Relaxed surfaces of Sr2MgWO6 (I4/m)

Miller indices refer to the conventional cell with roughly a = 5.6 Å, c = 8.0 Å. A slab's termination, or an adsorbate's site, needn't be the most stable one. Unless it was free, the lattice is the bulk crystal's, which may come from another functional.

A (101) slab (6 Mg, 36 O, 12 Sr and 6 W atoms), relaxed in r2SCAN:
60
Lattice="5.6032 0 0 -0.0658 9.6668 0 0 0 29.0973" pbc="T T F"
Mg 0.101 9.575 8.17
O 1.854 9.156 8.633
O 4.45 8.377 8.816
O 5.361 1.563 8.899
O 1.419 3.736 8.877
O 2.448 6.497 8.898
O 4.316 4.097 9.043
Sr 0.015 6.216 9.017
Sr 2.881 1.758 9.136
W 0.046 3.208 9.945
W 2.827 7.981 9.867
O 4.017 7.036 11.049
O 1.305 7.555 10.984
O 3.053 9.581 11.004
O 1.318 2.22 11.091
O 0.283 4.751 11.097
Sr 2.842 4.754 11.091
O 4.245 2.541 11.183
Sr 0.026 0.031 11.277
Mg 2.853 1.567 12.291
Mg 0.02 6.418 12.266
O 1.487 0.548 13.411
Sr 0.04 3.198 13.371
O 4.288 5.369 13.434
O 1.601 5.766 13.425
Sr 2.806 8.015 13.353
O 5.378 8.075 13.443
O 4.389 0.897 13.482
O 2.611 3.231 13.474
W 2.834 4.796 14.549
W 0 9.629 14.549
O 3.058 6.36 15.624
O 1.28 8.694 15.615
O 0.291 1.517 15.654
Sr 2.863 1.577 15.745
O 4.068 3.825 15.672
O 1.381 4.222 15.663
Sr 0.026 6.394 15.726
O 4.182 9.044 15.686
Mg 0.045 3.174 16.831
Mg 2.816 8.024 16.806
Sr 0.039 9.561 17.82
O 1.424 7.051 17.914
O 1.652 2.556 18.048
Sr 2.827 4.837 18.006
O 5.386 4.841 18
O 4.351 7.371 18.006
O 2.616 0.011 18.093
O 4.364 2.036 18.113
W 2.842 1.61 19.231
W 0.02 6.383 19.152
Sr 2.788 7.833 19.961
Sr 0.051 3.375 20.08
O 1.353 5.494 20.054
O 3.221 3.094 20.199
O 4.25 5.856 20.22
O 0.308 8.029 20.199
O 1.219 1.214 20.281
O 3.815 0.435 20.464
Mg 5.568 0.016 20.927

A (110) slab (3 Mg, 18 O, 6 Sr and 3 W atoms), relaxed in r2SCAN with the first 10 atoms held:
30
Lattice="5.6032 0 0 -0.0658 5.6028 0 0 0 25.5984" pbc="T T F"
O 2.965 3 11.639
Sr 2.802 0 11.711
Sr -0.033 2.801 11.711
O 5.341 5.404 11.784
O 1.333 1.349 13.402
W 0 0 13.681
O 4.237 1.35 13.681
Mg 2.769 2.801 13.681
O 1.3 4.253 13.681
O 4.204 4.254 13.96
O 0.234 0.237 7.637
O 2.617 2.648 7.819
Sr 2.649 0.042 7.916
Sr 0.011 2.649 7.916
O 4.103 4.152 9.485
Mg 5.523 5.588 9.648
W 2.784 2.816 9.733
O 4.127 1.446 9.751
O 1.398 4.144 9.751
O 1.437 1.454 9.972
O 0.192 0.194 15.596
O 2.553 2.583 15.659
Sr 5.534 2.814 15.735
Sr 2.749 5.566 15.735
W 2.724 2.756 17.456
O 4.074 4.122 17.461
Mg 0.013 0.013 17.625
O 4.122 1.487 17.551
O 1.438 4.139 17.551
O 1.477 1.494 17.933
